Relaxed point defects in SiNaSr4S4 (P-421m)

Each is one defect in a periodic cell, named by the atoms that it adds and removes. Nearby atoms may have rearranged, and its site needn't be the most stable one. Unless it was free, the lattice is the bulk crystal's, which may come from another functional.

One S vacancy (Na16S63Si16Sr64), relaxed in r2SCAN:
159
Lattice="6.0347 6.0347 0 -6.0347 6.0347 0 0 0 59.4679" pbc="T T T"
Na -4.173 4.879 1.048
Na 1.887 4.904 1.042
Na -1.883 7.169 1.002
Na 4.168 7.185 1.053
Si 0.875 2.167 1.896
Si -0.851 3.892 1.896
Si 0.849 8.174 1.896
Si -0.878 9.901 1.896
Si -0.851 2.167 3.583
Si 0.872 3.889 3.583
Si -0.882 8.17 3.573
Si 0.843 9.895 3.586
Na 4.189 4.829 4.375
Na -1.829 4.851 4.372
Na -4.201 7.223 4.372
Na 1.812 7.206 4.375
Sr -1.44 1.577 7.039
Sr 1.43 4.447 7.042
Sr -1.44 7.612 7.041
Sr 1.43 10.482 7.039
S -1.59 4.597 7.085
S 4.445 4.597 7.086
S -4.455 7.462 7.085
S 1.58 7.462 7.086
S -1.49 1.527 10.063
Sr -1.534 4.542 10.073
S 1.481 4.498 10.065
Sr 4.501 4.542 10.074
Sr -4.51 7.518 10.073
Sr 1.525 7.518 10.074
S -1.49 7.562 10.064
S 1.481 10.533 10.063
Sr -1.507 1.51 13.092
S -1.52 4.528 13.101
Sr 1.498 4.516 13.093
S 4.515 4.528 13.101
S -4.524 7.532 13.101
Sr -1.507 7.545 13.093
S 1.511 7.532 13.101
Sr 1.498 10.55 13.092
Sr -1.514 4.524 16.121
S 1.503 4.52 16.124
Sr 4.52 4.524 16.121
Sr -4.528 7.538 16.121
S -1.511 7.541 16.124
Sr 1.507 7.538 16.121
S 4.524 7.541 16.123
S 1.503 10.555 16.123
Sr 1.505 4.522 19.147
Sr -1.512 7.54 19.146
Sr 4.523 7.54 19.146
Sr 1.505 10.557 19.146
S 1.506 1.505 19.151
S -1.513 4.523 19.151
S 4.522 4.523 19.151
S 1.506 7.539 19.151
Sr 1.506 1.506 22.173
Sr -1.512 4.523 22.173
S 1.506 4.523 22.177
Sr 4.523 4.523 22.173
S -1.511 7.541 22.177
Sr 1.506 7.54 22.173
S 4.523 7.541 22.177
S 1.506 10.558 22.177
S 1.506 1.506 25.203
S -1.511 4.524 25.203
Sr 1.506 4.524 25.2
S 4.524 4.524 25.203
Sr -1.511 7.541 25.199
S 1.506 7.541 25.203
Sr 4.524 7.541 25.2
Sr 1.506 10.558 25.199
Sr 1.507 1.507 28.226
Sr -1.511 4.524 28.226
S 1.507 4.524 28.23
Sr 4.524 4.524 28.226
S -1.511 7.542 28.23
Sr 1.507 7.541 28.226
S 4.524 7.542 28.23
S 1.507 10.559 28.23
S 1.507 1.507 31.256
S -1.51 4.525 31.256
Sr 1.507 4.525 31.253
S 4.525 4.525 31.256
Sr -1.51 7.542 31.253
S 1.507 7.542 31.256
Sr 4.525 7.542 31.253
Sr 1.507 10.559 31.253
Sr 1.508 1.508 34.279
Sr -1.509 4.525 34.279
S 1.508 4.525 34.283
Sr 4.525 4.525 34.279
S -1.509 7.543 34.283
Sr 1.508 7.543 34.279
S 4.525 7.543 34.283
S 1.508 10.56 34.283
Sr -1.509 1.509 37.306
S 1.509 1.509 37.309
Sr -4.526 4.526 37.306
S -1.509 4.526 37.309
Sr 1.509 4.526 37.306
S 4.526 4.526 37.31
Sr -1.509 7.543 37.306
S 1.509 7.543 37.31
S -1.508 1.51 40.336
Sr 1.51 1.509 40.333
S -4.526 4.526 40.335
Sr -1.508 4.527 40.333
S 1.509 4.526 40.335
Sr 4.526 4.527 40.333
S -1.508 7.544 40.336
Sr 1.51 7.544 40.333
Sr -1.506 1.511 43.357
Sr -4.526 4.526 43.358
S -1.509 4.529 43.362
Sr 1.509 4.526 43.359
S 4.526 4.528 43.364
S -4.523 7.543 43.362
Sr -1.506 7.546 43.358
S 1.511 7.543 43.364
S -1.502 1.516 46.384
Sr -1.512 4.533 46.386
S 1.505 4.523 46.383
Sr 4.523 4.534 46.389
Sr -4.519 7.54 46.386
Sr 1.516 7.54 46.389
S -1.501 7.551 46.394
S 1.504 10.556 46.382
Sr -1.485 1.532 49.397
Sr 1.493 4.511 49.41
S 4.508 4.541 49.434
S -1.526 4.556 49.419
S -4.496 7.526 49.419
S 1.524 7.525 49.434
Sr -1.487 7.565 49.396
Sr 1.493 10.545 49.41
S -1.416 1.601 52.382
S 1.443 4.46 52.377
Sr -1.584 4.578 52.443
Sr -4.474 7.468 52.443
S 1.433 10.485 52.376
Sr 4.461 4.652 52.473
Sr 1.634 7.478 52.473
Na -1.247 7.805 54.839
Na -1.153 1.864 55.11
Na 1.215 4.233 55.08
Na 1.126 10.178 55.115
Si -2.161 5.169 55.815
Si -3.883 6.891 55.815
Si 3.911 5.205 55.869
Si 2.187 6.928 55.869
Si -3.854 5.199 57.534
Si 2.177 5.194 57.543
Si -2.12 6.932 57.453
Si 3.9 6.918 57.568
Na 1.161 1.881 58.38
Na -1.136 4.178 58.38
Na 1.129 7.914 58.382
Na -1.138 10.181 58.382
